Relaxed point defects in Lu3V2Al3O12 (Ia-3d)

Each is one defect in a periodic cell, named by the atoms that it adds and removes. Nearby atoms may have rearranged, and its site needn't be the most stable one. Unless it was free, the lattice is the bulk crystal's, which may come from another functional.

One Al vacancy (Al11Lu12O48V8, net moment 13 μB), relaxed in r2SCAN:
79
Lattice="-6.0242 6.0394 -6.0257 6.0312 6.0532 6.0325 12.0625 0.007 -0.0071" pbc="T T T"
O -4.159 5.676 -5.351
O 1.836 6.414 -5.356
O -0.365 5.358 -4.143
O 5.701 6.766 -4.142
O 3.387 4.928 -3.723
O -2.654 7.247 -3.669
O 7.208 3.711 -3.381
O 1.344 8.382 -3.286
V 3.028 3.023 -3.015
V 9.034 3.033 -3.02
Lu 1.522 6.028 -3.012
Al -1.499 6.076 -3.006
Al 4.538 6.063 -3.024
Lu 7.544 6.072 -2.996
V 2.911 9.023 -3.043
O 1.171 3.695 -2.647
O 7.249 8.465 -2.646
O 9.41 4.941 -2.316
O 3.424 7.225 -2.317
O 5.66 5.387 -1.852
O -0.338 6.754 -1.859
Lu 0.01 9.078 -1.568
Al -0.001 3.024 -1.507
Al 6.037 9.063 -1.501
Lu 6.018 2.991 -1.399
O 8.38 2.677 -1.153
O 3.668 3.394 -1.166
O 9.707 8.711 -1.152
O 2.36 9.429 -1.156
O 1.894 5.688 -0.675
O 7.868 6.483 -0.697
O 0.65 1.86 -0.356
O 11.39 4.199 -0.371
O 5.4 7.87 -0.355
O 6.685 10.238 -0.351
V 6.001 0.07 -0.001
Lu 3.08 1.499 -0.012
Al 9.025 1.52 0.006
Al 3.041 4.536 0.008
Lu 9.06 4.563 -0.021
V 6.081 5.939 0.024
V 12.066 6.067 -0.002
Lu 3.043 7.55 -0.005
Al 9.038 7.579 0.016
Al 3.022 10.57 0.006
Lu 9.028 10.596 -0.001
O 5.265 1.733 0.203
O 6.753 4.367 0.258
O 11.412 10.242 0.343
O 0.67 7.914 0.362
O 4.229 5.668 0.675
O 10.175 6.421 0.696
O 9.704 2.667 1.169
O 2.364 3.393 1.176
O 8.375 8.736 1.168
O 3.691 9.42 1.166
Lu 12.065 3.019 1.518
Lu 6.03 9.087 1.499
Al 12.066 9.085 1.515
O 12.412 5.355 1.843
O 6.409 6.717 1.846
O 8.689 4.84 2.341
O 2.667 7.171 2.298
O 4.691 3.706 2.746
O 10.895 8.416 2.659
V 3.121 3.07 2.992
Al 7.543 6.014 3.011
Lu 10.558 6.039 3.034
Lu 4.519 6.058 3.019
Al 13.568 6.052 2.984
O 10.861 3.639 3.377
O 4.863 8.396 3.384
O 14.68 4.892 3.707
O 8.688 7.163 3.704
O 6.373 5.327 4.13
O 12.439 6.749 4.123
O 10.218 5.609 5.316
O 16.235 6.433 5.361
V 6.038 6.052 6.031
